Relaxed surfaces of CdIn2Te2Se2 (C2)

Miller indices refer to the conventional cell with roughly a = 8.7 Å, b = 12.1 Å, c = 6.2 Å, beta = 133.4°. A slab's termination, or an adsorbate's site, needn't be the most stable one. Unless it was free, the lattice is the bulk crystal's, which may come from another functional.

A (100) slab (4 Cd, 8 In, 8 Se and 8 Te atoms), relaxed in r2SCAN+rVV10:
28
Lattice="6.0254 0 0 0 11.7044 0 0 0 26.9744" pbc="T T F"
Te 4.57 4.581 6.755
Se 1.466 1.275 7.123
In 5.973 2.928 8.357
Cd 3.387 5.414 9.014
In 2.633 0.475 9.169
Te 1.29 9.934 10.074
Se 4.541 1.647 10.32
Se 4.553 7.37 10.386
Te 1.504 4.034 10.498
In 5.941 5.798 11.943
Cd 5.869 11.644 11.859
In 2.866 8.591 11.964
Te 4.158 4.125 13.296
Se 1.44 1.47 13.402
Se 1.243 7.322 13.572
Te 4.551 9.977 13.679
In 5.843 2.739 15.01
In 2.768 11.65 15.032
Cd 2.839 5.791 15.116
Te 1.18 9.886 16.476
Se 4.156 1.518 16.588
Se 4.168 7.499 16.655
Te 1.394 4.081 16.901
In 0.051 6.327 17.805
Cd 5.322 11.266 17.96
In 2.736 8.781 18.617
Se 1.217 7.127 19.851
Te 4.139 10.433 20.22

A (10-1) slab (4 Cd, 8 In, 8 Se and 8 Te atoms), relaxed in r2SCAN+rVV10:
28
Lattice="6.0831 0 0 0 11.7044 0 0 0 26.8275" pbc="T T F"
Te 1.577 7.193 6.86
Se 4.465 10.518 7.001
In 3.081 8.951 8.369
Cd 5.812 11.188 9.022
In 0.436 6.307 9.111
Te 4.412 1.73 10.05
Se 1.557 4.305 10.283
Se 1.583 10.027 10.37
Te 4.576 7.64 10.453
In 2.955 0.044 11.753
In 5.969 3.093 11.912
Cd 3.005 5.831 11.945
Se 4.507 10.208 13.233
Te 1.199 7.556 13.267
Te 1.647 1.704 13.561
Se 4.422 4.356 13.595
In 2.96 8.945 14.915
Cd 5.924 11.684 14.883
In 5.974 5.896 15.075
Te 4.353 1.788 16.375
Se 1.262 4.175 16.458
Se 1.289 10.158 16.544
Te 4.517 7.582 16.777
In 2.41 0.455 17.717
Cd 3.117 5.336 17.806
In 5.848 3.099 18.458
Se 4.464 4.666 19.826
Te 1.269 1.341 19.967

A (100) slab (6 Cd, 12 In, 12 Se and 12 Te atoms), relaxed in r2SCAN+rVV10 with the first 16 atoms held:
42
Lattice="6.0254 0 0 0 11.7044 0 0 0 33.0561" pbc="T T F"
Se 1.462 1.547 13.434
Se 1.221 7.399 13.54
Te 4.55 9.989 13.703
In 5.828 2.79 15.008
Cd 2.815 5.874 15.008
In 2.815 11.696 15.008
Te 1.081 9.989 16.313
Se 4.409 7.399 16.475
Se 4.168 1.547 16.581
Te 1.471 4.137 16.744
Cd 5.762 0.022 18.048
In 5.762 5.844 18.048
In 2.749 8.643 18.048
Te 4.028 4.137 19.353
Se 1.33 1.547 19.516
Se 1.09 7.399 19.622
Te 4.604 4.618 6.747
Se 1.498 1.321 7.111
In 5.993 2.959 8.356
Cd 3.392 5.447 8.992
In 2.651 0.513 9.161
Te 1.28 9.995 10.079
Se 4.57 1.658 10.316
Se 4.556 7.413 10.364
Te 1.522 4.07 10.492
In 5.942 5.834 11.92
In 2.873 8.639 11.936
Cd 5.903 11.692 11.913
Te 4.161 4.147 13.241
Te 4.416 9.999 19.815
In 5.704 2.787 21.12
Cd 2.674 5.84 21.143
In 2.635 11.686 21.136
Te 1.03 9.922 22.564
Se 4.021 1.56 22.692
Se 4.007 7.51 22.741
Te 1.272 4.143 22.977
In 5.926 6.365 23.895
Cd 5.185 11.299 24.064
In 2.585 8.811 24.7
Se 1.054 7.173 25.945
Te 3.973 10.471 26.309

A (10-1) slab (6 Cd, 12 In, 12 Se and 12 Te atoms), relaxed in r2SCAN+rVV10 with the first 14 atoms held:
42
Lattice="6.0831 0 0 0 11.7044 0 0 0 32.8515" pbc="T T F"
Se 4.409 4.305 13.533
Te 1.634 1.715 13.614
In 5.953 5.861 14.92
In 2.911 8.914 14.92
Cd 5.953 11.682 14.92
Te 4.188 1.715 16.226
Se 1.413 4.305 16.307
Se 1.302 10.157 16.545
Te 4.61 7.568 16.626
In 2.846 0.008 17.932
In 5.887 3.062 17.932
Cd 2.846 5.83 17.932
Te 1.081 7.568 19.238
Se 4.39 10.157 19.319
Te 1.616 7.185 6.851
Se 4.502 10.497 6.983
In 3.091 8.966 8.365
Cd 5.82 11.184 9.014
In 0.442 6.302 9.084
Te 4.393 1.701 10.055
Se 1.56 4.283 10.241
Te 4.596 7.641 10.44
Se 1.603 10.049 10.367
In 2.961 0.042 11.808
In 5.995 3.048 11.876
Cd 3.011 5.82 11.891
Te 1.207 7.566 13.18
Se 4.501 10.196 13.271
Se 4.298 4.344 19.58
Te 1.509 1.714 19.671
In 5.837 5.894 21.043
In 2.803 8.9 20.976
Cd 5.787 11.672 20.96
Te 4.203 1.789 22.412
Se 1.113 4.197 22.485
Se 1.155 10.135 22.61
Te 4.406 7.553 22.797
In 2.274 0.45 23.767
Cd 2.979 5.332 23.838
In 5.708 3.114 24.487
Se 4.297 4.644 25.869
Te 1.1 1.333 26.001
